Relaxed crystal structures

BaSe (Fm-3m), relaxed in HSE06:
{"group": "Fm-3m", "cell": {"a": 6.637}, "sites": [["Ba", "4a", 0, 0, 0], ["Se", "4b", 0.5, 0.5, 0.5]]}

Ba2PdSe3 (Immm), relaxed in HSE06:
{"group": "Immm", "cell": {"a": 4.522, "b": 4.972, "c": 16.249}, "sites": [["Ba", "4i", 0, 0, 0.3555], ["Pd", "2a", 0, 0, 0], ["Se", "4i", 0, 0, 0.1542], ["Se", "2d", 0, 0.5, 0]]}

Ba4PdSe5 (I4/m), relaxed in HSE06:
{"group": "I4/m", "cell": {"a": 10.086, "c": 6.463}, "sites": [["Ba", "8h", 0.2031, 0.4034, 0], ["Pd", "2a", 0, 0, 0], ["Se", "8h", 0.268, 0.0882, 0], ["Se", "2b", 0, 0, 0.5]]}

Ba3OSe2 (P4/nmm), relaxed in HSE06:
{"group": "P4/nmm", "origin": 2, "cell": {"a": 4.851, "c": 16.472}, "sites": [["Ba", "2a", 0.75, 0.25, 0], ["Ba", "2c", 0.25, 0.25, 0.2042], ["Ba", "2c", 0.25, 0.25, 0.6017], ["O", "2c", 0.25, 0.25, 0.055], ["Se", "2c", 0.25, 0.25, 0.8129], ["Se", "2c", 0.25, 0.25, 0.4046]]}

Ba4OSe3 (Pmmn), relaxed in HSE06:
{"group": "Pmmn", "origin": 2, "cell": {"a": 4.957, "b": 4.645, "c": 23.22}, "sites": [["Ba", "2b", 0.25, 0.75, 0.9844], ["Ba", "2a", 0.25, 0.25, 0.147], ["Ba", "2a", 0.25, 0.25, 0.4297], ["Ba", "2a", 0.25, 0.25, 0.7134], ["O", "2a", 0.25, 0.25, 0.0397], ["Se", "2a", 0.25, 0.25, 0.2894], ["Se", "2a", 0.25, 0.25, 0.5717], ["Se", "2a", 0.25, 0.25, 0.8623]]}

BaSe (P63/mmc), relaxed in HSE06:
{"group": "P6_3/mmc", "cell": {"a": 4.593, "c": 8.064}, "sites": [["Ba", "2a", 0, 0, 0], ["Se", "2c", "1/3", "2/3", 0.25]]}

Ba16OSe15 (Im-3m), relaxed in HSE06:
{"group": "Im-3m", "cell": {"a": 13.154}, "sites": [["Ba", "12e", 0.2321, 0, 0], ["Ba", "12d", 0.25, 0, 0.5], ["Ba", "8c", 0.25, 0.25, 0.25], ["O", "2a", 0, 0, 0], ["Se", "6b", 0, 0.5, 0.5], ["Se", "24h", 0, 0.2479, 0.2479]]}
